Relaxed structures: SrTiO3/PbSnO3 on BaTiO3(001)

Each layer is strained to the substrate's lattice, and an alloy is one ordered cell. In a superlattice, the layers' middles were held while the interfaces relaxed.

A superlattice of the two layers (O72Pb11Sn11Sr13Ti13), relaxed in r2SCAN:
120
Lattice="5.649 0 0 0 5.649 0 0 -0.1794 47.9559" pbc="T T T"
Ti 2.846 2.822 0.042
Sn 0.006 0.005 0.078
O 4.342 4.061 0.136
O 4.069 1.307 0.171
Pb 0.085 2.852 2.056
O 2.626 2.902 2.07
O 0.23 5.508 2.116
Pb 2.799 5.568 2.072
O 4.536 1.664 4.02
Sn 2.831 2.787 4.146
O 3.951 4.495 4.083
O 1.714 1.083 4.224
Sn 0.009 5.613 4.18
O 1.129 3.911 4.297
Pb 2.882 -0.012 6.244
O 3.042 2.696 6.242
O 5.437 0.021 6.251
Pb 5.586 2.743 6.254
O 1.135 1.623 8.233
O 1.689 4.447 8.233
Sn 2.825 2.759 8.335
Sn 0 5.584 8.335
O 3.96 1.071 8.438
O 4.514 3.896 8.438
Pb 0.063 2.743 10.419
O 2.604 2.743 10.419
O 0.221 5.567 10.419
Pb 2.762 5.567 10.419
O 4.514 1.59 12.4
O 3.96 4.414 12.4
Sn 2.825 2.727 12.503
Sn 0 5.551 12.503
O 1.689 1.039 12.606
O 1.135 3.863 12.606
O 3.045 2.71 14.587
Pb 5.586 2.71 14.587
Pb 2.887 5.535 14.587
O 5.428 5.535 14.587
O 1.686 4.376 16.535
O 1.135 1.558 16.605
Sn 2.827 2.691 16.671
Sn 0.003 5.519 16.672
O 3.968 1.01 16.789
O 4.521 3.824 16.756
Pb 0.057 2.727 18.733
O 2.609 2.797 18.756
O 0.212 5.382 18.758
Pb 2.765 5.446 18.795
O 4.519 1.533 20.715
Sn 2.817 2.651 20.838
O 3.93 4.37 20.785
Sn 5.638 5.476 20.838
O 1.706 0.947 20.936
O 1.139 3.804 21.011
O 5.481 -0.037 22.905
Pb 5.573 2.498 22.921
O 3.005 2.655 22.903
Sr 2.812 5.385 22.952
O 1.404 1.296 24.786
O 1.436 4.15 24.758
Ti 2.807 2.51 24.854
Ti 5.647 5.326 24.852
O 4.167 1.239 24.991
O 4.273 4.082 24.959
Sr 5.644 2.529 26.774
O 2.664 2.726 26.774
Sr 2.811 5.361 26.786
O 0.147 5.521 26.771
O 4.188 1.248 28.59
O 4.276 4.071 28.602
Ti 2.816 2.513 28.696
Ti 5.648 5.334 28.698
O 1.403 1.294 28.797
O 1.412 4.119 28.813
Sr 5.638 2.593 30.64
O 2.973 2.674 30.625
Sr 2.832 5.42 30.642
O 5.494 5.508 30.626
O 1.412 1.233 32.451
O 1.412 4.057 32.451
Ti 2.825 2.645 32.55
Ti 0 5.47 32.55
O 4.237 1.233 32.65
O 4.237 4.057 32.65
Sr 0.004 2.645 34.476
O 2.677 2.645 34.476
O 0.147 5.47 34.476
Sr 2.82 5.47 34.476
O 4.237 1.233 36.302
O 4.237 4.057 36.302
Ti 2.825 2.645 36.402
Ti 0 5.47 36.402
O 1.412 1.233 36.501
O 1.412 4.057 36.501
O 2.972 2.645 38.327
Sr 5.645 2.645 38.327
Sr 2.829 5.47 38.327
O 5.502 5.47 38.327
O 1.389 3.983 40.145
O 1.437 1.158 40.152
Ti 0.007 -0.051 40.257
Ti 2.818 2.775 40.263
O 4.298 1.239 40.368
O 4.178 4.065 40.363
Sr 2.823 -0.06 42.179
O 2.658 2.596 42.185
Sr 0.006 2.767 42.18
O 0.169 5.402 42.183
O 4.29 1.238 43.975
O 4.188 4.054 43.997
Ti 0.006 -0.032 44.101
Ti 2.827 2.785 44.116
O 1.426 1.176 44.213
O 1.412 3.998 44.231
Sr 2.836 -0.101 46.027
Sr 0.006 2.722 46.03
O 5.457 5.444 46.008
O 2.999 2.587 46.056
O 1.581 4.149 47.833
O 1.312 1.397 47.887
